Relaxed structures: AgCd2AlS4

The Al and Cd atoms of AgCd2AlS4 were arranged in different patterns on the sites that they share. All patterns used one cell of 16 atoms with 6 of these sites, and the atoms and the lattice relaxed.

AgCd2AlS4 (C2), relaxed in HSE06 (VASP):
{"group": "C2", "cell": {"a": 8.057, "b": 11.523, "c": 5.697, "beta": 135.0}, "sites": [["Ag", "2a", 0, 0, 0], ["Al", "2b", 0, 0.75, 0.5], ["Cd", "2a", 0, 0.5, 0], ["Cd", "2b", 0, 0.25, 0.5], ["S", "4c", 0.2263, 0.6348, 0.4973], ["S", "4c", 0.229, 0.8652, 0.9553]]}

AgCd2AlS4 (C2), relaxed in PBEsol (VASP):
{"group": "C2", "cell": {"a": 7.989, "b": 11.369, "c": 5.649, "beta": 134.99}, "sites": [["Ag", "2a", 0, 0, 0], ["Al", "2b", 0, 0.75, 0.5], ["Cd", "2a", 0, 0.5, 0], ["Cd", "2b", 0, 0.25, 0.5], ["S", "4c", 0.2281, 0.8673, 0.9591], ["S", "4c", 0.2309, 0.6327, 0.5029]]}

AgCd2AlS4 (C2), relaxed in r2SCAN (VASP):
{"group": "C2", "cell": {"a": 8.048, "b": 11.484, "c": 5.69, "beta": 135.0}, "sites": [["Ag", "2a", 0, 0, 0], ["Al", "2b", 0, 0.7501, 0.5], ["Cd", "2a", 0, 0.5, 0], ["Cd", "2b", 0, 0.2499, 0.5], ["S", "4c", 0.2271, 0.6344, 0.4991], ["S", "4c", 0.2281, 0.8656, 0.9554]]}

AgCd2AlS4 (Ama2), relaxed in PBEsol (VASP):
{"group": "Ama2", "cell": {"a": 7.887, "b": 7.953, "c": 11.628}, "sites": [["Ag", "4b", 0.25, 0.2694, 0.7494], ["Al", "4a", 0, 0, 0.993], ["Cd", "4a", 0, 0, 0.5042], ["Cd", "4b", 0.25, 0.2639, 0.2503], ["S", "4b", 0.25, 0.0076, 0.1067], ["S", "4b", 0.25, 0.0138, 0.6287], ["S", "8c", 0.0021, 0.235, 0.8839]]}

AgCd2AlS4 (Ama2), relaxed in r2SCAN (VASP):
{"group": "Ama2", "cell": {"a": 7.896, "b": 7.996, "c": 11.824}, "sites": [["Ag", "4b", 0.25, 0.2736, 0.7492], ["Al", "4a", 0, 0, 0.9923], ["Cd", "4a", 0, 0, 0.5045], ["Cd", "4b", 0.25, 0.2651, 0.2501], ["S", "4b", 0.25, 0.0103, 0.1035], ["S", "4b", 0.25, 0.0141, 0.6291], ["S", "8c", 0.0004, 0.2333, 0.8857]]}

AgCd2AlS4 (Aem2), relaxed in PBEsol (VASP):
{"group": "Aem2", "cell": {"a": 7.963, "b": 7.871, "c": 11.602}, "sites": [["Ag", "4c", 0.2264, 0.25, 0.7515], ["Al", "4a", 0, 0, 0.0091], ["Cd", "4b", 0.5, 0, 0.4929], ["Cd", "4c", 0.2439, 0.25, 0.2504], ["S", "4c", 0.0035, 0.25, 0.3992], ["S", "4c", 0.4928, 0.25, 0.8631], ["S", "8d", 0.2332, 0.0022, 0.6169]]}

AgCd2AlS4 (Aem2), relaxed in r2SCAN (VASP):
{"group": "Aem2", "cell": {"a": 8.024, "b": 7.884, "c": 11.778}, "sites": [["Ag", "4c", 0.2281, 0.25, 0.7524], ["Al", "4a", 0, 0, 0.0091], ["Cd", "4b", 0.5, 0, 0.4935], ["Cd", "4c", 0.2419, 0.25, 0.2505], ["S", "4c", 0.004, 0.25, 0.4012], ["S", "4c", 0.4963, 0.25, 0.8633], ["S", "8d", 0.2309, 0.0005, 0.6149]]}
